Relaxed structures from a DFT study of Co on C's site in C (Fd-3m)

They can include metastable forms and reference structures, such as a clean host or a free molecule. Learned potentials proposed many of the starting structures, and made any amorphous part.

A periodic cell (C255Co, charge -1, net moment 2 μB), relaxed in r2SCAN:
256
Lattice="-7.1195 7.1195 7.1195 7.1195 -7.1195 7.1195 7.1195 7.1195 -7.1195" pbc="T T T"
C 6.227 6.227 -6.226
C 7.116 5.341 -5.339
C 5.339 7.119 -5.338
C 6.229 4.449 -4.448
C 4.451 6.23 -4.448
C 3.562 3.56 -3.558
C 7.119 3.559 -3.56
C 5.34 5.34 -3.559
C 3.565 7.125 -3.559
C 2.674 2.672 -2.667
C 6.229 2.669 -2.67
C 4.451 4.45 -2.669
C 8.008 4.45 -2.672
C 2.68 6.24 -2.671
C 6.229 6.23 -2.67
C 4.451 8.012 -2.671
C 3.562 1.782 -1.779
C 7.119 1.779 -1.78
C 1.794 3.567 -1.772
C 5.341 3.558 -1.781
C 8.901 3.556 -1.784
C 3.565 5.343 -1.779
C 7.12 5.338 -1.782
C 1.782 7.124 -1.781
C 5.34 7.12 -1.78
C 3.559 8.901 -1.782
C 2.674 0.893 -0.887
C 6.229 0.891 -0.891
C 9.766 0.886 -0.867
C 0.923 2.669 -0.858
C 4.452 2.67 -0.889
C 8.008 2.668 -0.889
C 6.229 4.446 -0.894
C 2.678 4.453 -0.886
C 0.893 6.236 -0.887
C 4.451 6.23 -0.892
C 2.667 8.012 -0.894
C -0.002 0.001 0.001
C 3.56 0.004 -0.003
C 7.116 0 0.002
C 10.674 -0.009 0.011
C 1.798 1.784 0.018
C 5.34 1.78 0
C 8.888 1.776 0.011
C 0.008 3.564 0.011
C 3.565 3.56 0.004
C 7.12 3.558 -0.002
C 1.783 5.343 0.003
C 5.341 5.332 -0.007
C -0.001 7.123 0.002
C 3.56 7.122 -0.002
C 1.762 8.903 -0.018
C 2.667 -0.884 0.887
C 6.227 -0.886 0.887
C 9.786 -0.894 0.897
C 0.892 0.891 0.894
C 4.451 0.891 0.891
C 8.003 0.891 0.896
C 11.568 0.888 0.893
C -0.888 2.67 0.893
C 2.68 2.669 0.9
C 6.229 2.669 0.891
C 9.788 2.668 0.891
C 4.451 4.448 0.89
C 8.011 4.447 0.888
C 0.893 4.452 0.897
C -0.891 6.236 0.896
C 2.671 6.231 0.892
C 6.227 6.215 0.876
C 0.886 8.011 0.887
C 4.445 8.014 0.883
C -0.892 9.788 0.891
C 2.637 9.788 0.856
C 0.883 11.572 0.887
C 3.527 8.919 1.741
C 3.555 -1.769 1.771
C 7.118 -1.779 1.781
C 10.68 -1.783 1.785
C 1.777 0.003 1.78
C 5.339 0.001 1.78
C 8.897 0 1.783
C 0 1.78 1.781
C 3.565 1.781 1.785
C 7.116 1.779 1.783
C 10.679 1.779 1.78
C -1.78 3.559 1.78
C 1.782 3.559 1.785
C 5.34 3.559 1.781
C 8.901 3.558 1.779
C -0.001 5.341 1.783
C 3.56 5.337 1.782
C 7.121 5.335 1.778
C -1.78 7.122 1.783
C 1.778 7.121 1.781
C 5.344 7.106 1.767
C -0.002 8.9 1.78
C -1.781 10.674 1.785
C 1.768 10.684 1.771
C 6.229 -2.666 2.67
C 9.793 -2.667 2.673
C 2.647 -2.647 2.666
C 0.883 -0.884 2.671
C 4.449 -0.888 2.668
C 8.012 -0.886 2.672
C -0.892 0.891 2.671
C 2.67 0.89 2.671
C 6.228 0.891 2.671
C 9.79 0.891 2.67
C -2.67 2.669 2.67
C 0.889 2.668 2.671
C 4.451 2.669 2.672
C 8.008 2.669 2.67
C -0.892 4.449 2.67
C 2.667 4.445 2.673
C 6.229 4.448 2.67
C -2.67 6.23 2.67
C 0.886 6.227 2.672
C 4.445 6.223 2.674
C -0.891 8.011 2.671
C 2.665 8.01 2.67
C -2.669 9.787 2.672
C 0.887 9.79 2.668
C 7.158 -3.527 3.58
C 1.768 -1.769 3.556
C 5.341 -1.779 3.558
C 8.917 -1.762 3.564
C -0.004 0.003 3.559
C 3.56 0 3.559
C 7.119 0.001 3.56
C -1.781 1.78 3.56
C 1.779 1.779 3.561
C 5.339 1.78 3.56
C 8.899 1.78 3.559
C -3.559 3.558 3.558
C -0.006 3.554 3.561
C 3.559 3.557 3.562
C 7.118 3.559 3.559
C -1.781 5.34 3.559
C 1.762 5.321 3.564
C 5.338 5.336 3.561
C -3.56 7.12 3.559
C -0.002 7.119 3.56
C 3.527 7.081 3.58
C -1.78 8.9 3.56
C 1.779 8.897 3.558
C 4.456 -2.67 4.443
C 8.043 -2.638 4.449
C 2.669 -0.889 4.448
C 0.889 0.89 4.45
C 4.45 0.89 4.449
C 8.008 0.891 4.448
C -0.893 2.668 4.449
C 6.227 2.669 4.448
C 9.788 2.67 4.448
C 0.879 4.439 4.449
C 8.009 4.448 4.448
C -2.671 4.45 4.448
C -4.448 6.23 4.448
C -0.892 6.23 4.448
C 2.637 6.196 4.449
C -2.669 8.012 4.448
C 2.669 9.783 4.443
C 6.231 -0.888 4.45
C 2.669 2.667 4.45
C 4.447 4.445 4.452
C 6.225 6.223 4.454
C 0.887 8.007 4.45
C 6.39 -4.33 4.57
C 4.329 7.848 4.57
C 3.563 -1.782 5.336
C 7.128 -1.769 5.344
C 1.781 -0.001 5.338
C 5.34 0 5.339
C -0.001 1.779 5.339
C 3.561 1.778 5.338
C 7.114 1.781 5.334
C -1.782 3.56 5.337
C 1.776 3.554 5.341
C 5.337 3.557 5.34
C 8.895 3.56 5.334
C -3.561 5.343 5.334
C -0.005 5.336 5.339
C 3.552 5.325 5.347
C 7.117 5.338 5.339
C -5.338 7.122 5.339
C -1.781 7.125 5.334
C 1.768 7.111 5.344
C 7.158 -5.32 5.372
C 5.364 -3.539 5.36
C 5.319 7.08 5.372
C 3.539 8.875 5.361
C 6.229 -6.229 6.234
C 4.456 -4.456 6.23
C 2.673 -2.674 6.226
C 0.891 -0.892 6.227
C 4.451 -0.889 6.23
C -0.89 0.89 6.228
C 2.673 0.89 6.226
C 6.228 0.89 6.229
C -2.673 2.672 6.225
C 0.889 2.668 6.228
C 4.449 2.667 6.23
C 7.999 2.669 6.219
C 2.665 4.441 6.234
C 6.226 4.445 6.232
C -4.454 4.453 6.221
C -0.893 4.452 6.225
C -2.669 6.24 6.219
C 0.883 6.226 6.232
C 6.233 -2.647 6.252
C 4.45 6.196 6.262
C 5.341 -5.342 7.12
C 3.563 -3.564 7.117
C 1.782 -1.783 7.117
C 5.343 -1.769 7.131
C 0.002 -0.002 7.115
C 3.561 -0.001 7.118
C -1.782 1.781 7.117
C 1.787 1.777 7.112
C 5.338 1.779 7.12
C -3.568 3.567 7.105
C -0.003 3.559 7.118
C 3.558 3.554 7.123
C 7.114 3.559 7.117
C -5.343 5.343 7.116
C 1.776 5.336 7.123
C 5.335 5.321 7.137
C -1.785 5.357 7.101
C 4.451 -2.669 8.01
C 2.672 -0.892 8.008
C 0.904 0.892 7.995
C 4.45 0.89 8.01
C -0.895 2.674 8.003
C 2.671 2.668 8.01
C 0.887 4.448 8.012
C 4.45 4.439 8.02
C -2.67 4.482 7.976
C 3.561 -1.782 8.899
C 1.784 -0.002 8.897
C 0.013 1.775 8.886
C 3.56 1.779 8.9
C -1.8 3.592 8.861
C 1.781 3.559 8.902
C -2.79 2.79 9.628
C -0.814 0.814 9.713
C 2.673 -2.674 9.789
C 0.904 -0.905 9.792
C 2.671 0.89 9.789
C 0.896 2.674 9.794
C 1.787 -1.787 10.677
C 0.013 -0.013 10.675
Co -1.824 1.823 10.723
C 1.782 1.781 10.681
C -3.581 3.58 10.655
C 0.896 0.894 11.573
C 0.887 -0.888 13.348
